Relaxed structures: R3m InGaZnO4(11-20) on P-3m1 BaMg2As2(0001)

2 cells of InGaZnO4(11-20) on 6 of BaMg2As2(0001), with [1-10-1] along [11-20]; the film is strained by +4.4% and +1.1% in the plane and −2.3% along its normal. The learned potential PET-MAD placed the film on the substrate, for up to three pairs of terminations. DFT then relaxed up to 6 Å on each side of the interface, with the rest of the substrate held and the rest of the film rigid, and the same atoms of each slab alone.

The interface (36 As, 18 Ba, 22 Ga, 22 In, 36 Mg, 88 O and 22 Zn atoms), relaxed in r2SCAN+rVV10:
244
Lattice="-8.9361 0 0 2.234 -11.6083 0 0 0 53.76" pbc="T T F"
Mg -4.473 -10.317 7.328
Mg -0.004 -10.317 7.328
Mg -6.707 -6.447 7.328
Mg -2.239 -6.447 7.328
Mg -4.473 -2.578 7.328
Mg -0.004 -2.578 7.328
As -6.705 -9.028 7.904
As -2.237 -9.028 7.904
As -4.471 -5.159 7.904
As -0.003 -5.159 7.904
As -6.705 -1.29 7.904
As -2.237 -1.29 7.904
Ba -6.7 -11.604 10.101
Ba -2.232 -11.604 10.101
Ba -4.466 -7.734 10.101
Ba 0.002 -7.734 10.101
Ba -6.7 -3.865 10.101
Ba -2.232 -3.865 10.101
As -4.468 -10.319 12.207
As 0 -10.319 12.207
As -6.702 -6.449 12.207
As -2.234 -6.449 12.207
As -4.468 -2.58 12.207
As 0 -2.58 12.207
Mg -6.702 -9.029 13.006
Mg -2.234 -9.029 13.006
Mg -4.468 -5.159 13.006
Mg 0 -5.159 13.006
Mg -6.702 -1.29 13.006
Mg -2.234 -1.29 13.006
Mg -4.468 -10.319 14.903
Mg 0 -10.319 14.903
Mg -6.702 -6.449 14.903
Mg -2.234 -6.449 14.903
Mg -4.468 -2.58 14.903
Mg 0 -2.58 14.903
As -6.702 -9.029 15.702
As -2.234 -9.029 15.702
As -4.468 -5.159 15.702
As 0 -5.159 15.702
As -6.702 -1.29 15.702
As -2.234 -1.29 15.702
Ba -4.468 -7.739 17.819
Ba 0 -7.739 17.819
Ba -6.702 -3.869 17.819
Ba -2.234 -3.869 17.819
Ba -4.468 0 17.819
Ba 0 0 17.819
As -4.468 -10.319 19.936
As 0 -10.319 19.936
As -6.702 -6.449 19.936
As -2.234 -6.449 19.936
As -4.468 -2.58 19.936
As 0 -2.58 19.936
Mg -6.702 -9.029 20.735
Mg -2.234 -9.029 20.735
Mg -4.468 -5.159 20.735
Mg 0 -5.159 20.735
Mg -6.702 -1.29 20.735
Mg -2.234 -1.29 20.735
Mg -4.468 -10.319 22.632
Mg 0 -10.319 22.632
Mg -6.702 -6.449 22.632
Mg -2.234 -6.449 22.632
Mg -4.468 -2.58 22.632
Mg 0 -2.58 22.632
As -6.702 -9.029 23.43
As -2.234 -9.029 23.43
As -4.468 -5.159 23.43
As 0 -5.159 23.43
As -6.702 -1.29 23.43
As -2.234 -1.29 23.43
Ba -6.7 -3.864 25.512
Ba 0 -0.016 25.497
Ba -2.218 -11.547 25.564
Ba -4.438 -7.797 25.596
Ba 0.02 -7.712 25.559
Ba -2.281 -3.899 25.556
As -2.307 -6.504 27.646
As -6.54 -6.297 27.579
As -4.623 -10.604 27.733
As 0.136 -10.086 27.73
As -0.118 -2.901 27.698
As -4.38 -2.364 27.747
Mg -6.404 -8.877 28.434
Mg 0.004 -5.554 28.526
Mg -4.286 -4.915 28.492
Mg -6.843 -1.784 28.458
Mg -1.723 -0.905 28.483
Mg -2.302 -10.055 28.88
O -1.496 -8.859 30.249
O -6.63 -8.225 30.25
In -2.766 -7.082 30.206
O 0.137 -6.569 30.23
Zn -6.292 -6.212 30.198
O -0.892 -0.704 30.232
Zn -4.995 -11.551 30.313
O -2.994 -11.317 30.297
Ga 0.371 -8.486 30.27
O -4.37 -5.569 30.326
O -2.397 -2.982 30.341
Ga -0.468 -2.561 30.258
O -7.423 -1.98 30.324
In -4.012 -1.516 30.308
Ga 1.086 -11.376 31.812
O -3.72 -8.347 31.76
O -1.942 -5.935 31.835
Ga 0.014 -5.568 31.825
O -6.973 -5.17 31.755
In -3.359 -4.27 31.786
O -0.217 -3.649 31.83
Zn -6.79 -3.129 31.834
O -3.078 -0.224 31.845
O -5.881 -10.849 31.872
In -2.226 -10.088 31.897
O 0.613 -9.511 31.88
Zn -5.633 -8.88 31.858
O -4.849 -2.649 31.881
O -6.447 -8.002 33.438
In -2.869 -7.156 33.441
O 0.208 -6.561 33.443
Zn -6.19 -5.985 33.432
O -4.267 -5.463 33.442
O -2.486 -3.069 33.445
Ga -0.558 -2.655 33.443
O -0.895 -0.753 33.442
O -3.155 -11.286 33.461
O -1.423 -8.822 33.471
Ga 0.545 -8.458 33.457
O -7.544 -2.203 33.461
In -3.939 -1.389 33.467
Zn -7.324 -0.214 33.459
Ga 1.11 -11.37 35.053
O -5.874 -10.913 35.054
In -2.277 -10.065 35.054
O 0.761 -9.469 35.054
Zn -5.656 -8.915 35.053
O -3.716 -8.375 35.053
O -1.952 -5.965 35.054
Ga -0.007 -5.566 35.053
O -6.991 -5.109 35.054
In -3.394 -4.261 35.054
O -0.356 -3.665 35.054
Zn -6.773 -3.111 35.053
O -4.833 -2.571 35.053
O -3.069 -0.16 35.054
O -3.157 -11.277 36.67
O -1.394 -8.867 36.67
Ga 0.552 -8.468 36.67
O -6.433 -8.011 36.67
In -2.835 -7.163 36.67
O 0.203 -6.567 36.67
Zn -6.215 -6.013 36.67
O -4.274 -5.473 36.67
O -2.511 -3.062 36.67
Ga -0.565 -2.663 36.67
O -7.55 -2.207 36.67
In -3.952 -1.359 36.67
O -0.914 -0.763 36.67
Zn -7.332 -0.209 36.67
Ga 1.11 -11.37 38.286
O -5.874 -10.913 38.286
In -2.277 -10.065 38.286
O 0.761 -9.47 38.286
Zn -5.656 -8.915 38.286
O -3.716 -8.375 38.286
O -1.952 -5.965 38.287
Ga -0.007 -5.566 38.286
O -6.991 -5.109 38.286
In -3.394 -4.261 38.286
O -0.356 -3.665 38.286
Zn -6.773 -3.111 38.286
O -4.833 -2.571 38.286
O -3.069 -0.16 38.287
O -3.157 -11.277 39.903
O -1.394 -8.867 39.903
Ga 0.552 -8.468 39.903
O -6.433 -8.011 39.903
In -2.835 -7.163 39.903
O 0.203 -6.567 39.903
Zn -6.215 -6.013 39.903
O -4.274 -5.473 39.903
O -2.511 -3.062 39.903
Ga -0.565 -2.663 39.903
O -7.55 -2.207 39.903
In -3.952 -1.359 39.903
O -0.914 -0.763 39.903
Zn -7.332 -0.209 39.903
Ga 1.11 -11.37 41.519
O -5.874 -10.913 41.519
In -2.277 -10.065 41.519
O 0.761 -9.47 41.519
Zn -5.656 -8.915 41.519
O -3.716 -8.375 41.519
O -1.952 -5.965 41.519
Ga -0.007 -5.566 41.519
O -6.991 -5.109 41.519
In -3.394 -4.261 41.519
O -0.356 -3.665 41.519
Zn -6.773 -3.111 41.519
O -4.833 -2.571 41.519
O -3.069 -0.16 41.519
O -3.189 -11.273 43.135
O -1.406 -8.827 43.145
Ga 0.548 -8.456 43.1
In -2.899 -7.181 43.106
O 0.305 -6.548 43.125
Zn -6.223 -6.028 43.102
O -4.306 -5.468 43.135
O -2.523 -3.023 43.145
Ga -0.569 -2.652 43.1
In -4.016 -1.377 43.106
O -0.812 -0.744 43.125
Zn -7.34 -0.224 43.102
O -6.376 -8.038 43.157
O -7.493 -2.234 43.157
O -1.929 -5.865 44.512
O -3.046 -0.061 44.512
Ga 1.149 -11.323 44.748
O 0.805 -9.458 44.675
Ga 0.032 -5.519 44.748
O -0.312 -3.654 44.675
O -5.808 -10.972 44.85
In -2.25 -10.099 44.85
Zn -5.654 -8.957 44.821
O -3.664 -8.434 44.834
O -6.925 -5.168 44.85
In -3.367 -4.295 44.85
Zn -6.771 -3.152 44.821
O -4.781 -2.63 44.834
Zn -5.846 -6.295 46.056
Zn -6.963 -0.491 46.056
Ga 0.495 -8.256 46.156
In -2.407 -7.123 46.18
Ga -0.622 -2.451 46.156
In -3.524 -1.319 46.18
O -2.922 -11.604 46.327
O -6.611 -8.016 46.346
O -0.171 -6.514 46.302
O -4.039 -5.8 46.327
O -7.728 -2.212 46.346
O -1.288 -0.709 46.302
O -1.272 -8.89 46.438
O -2.389 -3.086 46.438

The strained slab of R3m InGaZnO4(11-20) alone (22 Ga, 22 In, 88 O and 22 Zn atoms), relaxed in r2SCAN+rVV10:
154
Lattice="-8.9361 0 0 2.234 -11.6083 0 0 0 30.24" pbc="T T F"
O -1.272 -8.884 6.981
O -2.389 -3.08 6.981
O -2.923 -11.598 7.08
O -6.614 -8.01 7.065
O -0.163 -6.514 7.116
O -4.04 -5.793 7.08
O -7.731 -2.206 7.065
O -1.28 -0.71 7.115
In -2.411 -7.116 7.23
In -3.528 -1.312 7.23
Ga 0.494 -8.253 7.256
Ga -0.623 -2.449 7.256
Zn -5.845 -6.291 7.362
Zn -6.962 -0.487 7.362
O -5.809 -10.962 8.562
In -2.254 -10.093 8.561
Zn -5.646 -8.948 8.587
O -3.665 -8.423 8.568
O -6.926 -5.157 8.562
In -3.37 -4.289 8.561
Zn -6.763 -3.143 8.588
O -4.782 -2.619 8.568
Ga 1.147 -11.319 8.664
O 0.8 -9.454 8.734
Ga 0.03 -5.514 8.664
O -0.317 -3.65 8.734
O -1.932 -5.863 8.891
O -3.049 -0.059 8.891
O -3.186 -11.262 10.268
O -1.408 -8.824 10.259
Ga 0.545 -8.451 10.307
O -6.382 -8.03 10.25
In -2.901 -7.177 10.302
O 0.299 -6.544 10.282
Zn -6.214 -6.019 10.304
O -4.303 -5.458 10.268
O -2.525 -3.019 10.259
Ga -0.572 -2.647 10.307
O -7.499 -2.225 10.25
In -4.018 -1.372 10.302
O -0.818 -0.74 10.282
Zn -7.331 -0.215 10.304
Ga 1.11 -11.364 11.886
O -5.875 -10.908 11.887
In -2.277 -10.06 11.886
O 0.761 -9.464 11.887
Zn -5.657 -8.91 11.886
O -3.716 -8.37 11.886
O -1.953 -5.959 11.887
Ga -0.007 -5.56 11.886
O -6.992 -5.104 11.887
In -3.394 -4.255 11.886
O -0.356 -3.66 11.887
Zn -6.774 -3.106 11.886
O -4.833 -2.566 11.886
O -3.07 -0.155 11.887
O -3.158 -11.272 13.503
O -1.394 -8.861 13.503
Ga 0.551 -8.462 13.503
O -6.433 -8.006 13.503
In -2.836 -7.158 13.503
O 0.202 -6.562 13.503
Zn -6.215 -6.008 13.503
O -4.275 -5.468 13.503
O -2.511 -3.057 13.503
Ga -0.566 -2.658 13.503
O -7.55 -2.201 13.503
In -3.953 -1.353 13.503
O -0.915 -0.758 13.503
Zn -7.332 -0.204 13.503
Ga 1.11 -11.364 15.119
O -5.875 -10.908 15.119
In -2.277 -10.06 15.119
O 0.761 -9.464 15.119
Zn -5.657 -8.91 15.119
O -3.716 -8.37 15.119
O -1.953 -5.959 15.119
Ga -0.007 -5.56 15.119
O -6.992 -5.104 15.119
In -3.394 -4.255 15.119
O -0.356 -3.66 15.119
Zn -6.774 -3.106 15.119
O -4.833 -2.566 15.119
O -3.07 -0.155 15.119
O -3.158 -11.272 16.735
O -1.394 -8.861 16.736
Ga 0.551 -8.462 16.735
O -6.433 -8.006 16.736
In -2.836 -7.158 16.735
O 0.202 -6.562 16.736
Zn -6.215 -6.008 16.735
O -4.275 -5.468 16.735
O -2.511 -3.057 16.736
Ga -0.566 -2.658 16.735
O -7.55 -2.201 16.736
In -3.953 -1.353 16.735
O -0.915 -0.758 16.736
Zn -7.332 -0.204 16.735
Ga 1.11 -11.364 18.352
O -5.875 -10.908 18.352
In -2.277 -10.06 18.352
O 0.761 -9.464 18.352
Zn -5.657 -8.91 18.352
O -3.716 -8.37 18.352
O -1.953 -5.959 18.352
Ga -0.007 -5.56 18.352
O -6.992 -5.104 18.352
In -3.394 -4.255 18.352
O -0.356 -3.66 18.352
Zn -6.774 -3.106 18.352
O -4.833 -2.566 18.352
O -3.07 -0.155 18.352
Ga 0.548 -8.451 19.933
In -2.899 -7.175 19.939
Zn -6.223 -6.022 19.935
Ga -0.569 -2.647 19.933
In -4.016 -1.371 19.939
Zn -7.34 -0.218 19.935
O -3.189 -11.267 19.968
O -1.406 -8.822 19.978
O -6.376 -8.033 19.99
O 0.304 -6.543 19.958
O -4.306 -5.463 19.968
O -2.523 -3.017 19.978
O -7.493 -2.229 19.99
O -0.813 -0.739 19.958
O -1.929 -5.86 21.345
O -3.046 -0.056 21.345
O 0.805 -9.453 21.508
O -0.312 -3.649 21.508
Ga 1.149 -11.318 21.581
Ga 0.032 -5.514 21.581
O -5.808 -10.967 21.682
In -2.25 -10.094 21.683
Zn -5.655 -8.951 21.654
O -3.664 -8.429 21.666
O -6.925 -5.162 21.682
In -3.367 -4.29 21.683
Zn -6.772 -3.147 21.654
O -4.781 -2.624 21.666
Zn -5.847 -6.29 22.889
Zn -6.964 -0.486 22.889
Ga 0.495 -8.25 22.989
In -2.407 -7.117 23.013
Ga -0.622 -2.446 22.989
In -3.524 -1.313 23.013
O -0.171 -6.508 23.135
O -1.288 -0.704 23.135
O -2.923 -11.599 23.16
O -6.611 -8.011 23.179
O -4.04 -5.795 23.16
O -7.728 -2.207 23.179
O -1.272 -8.885 23.271
O -2.389 -3.081 23.271
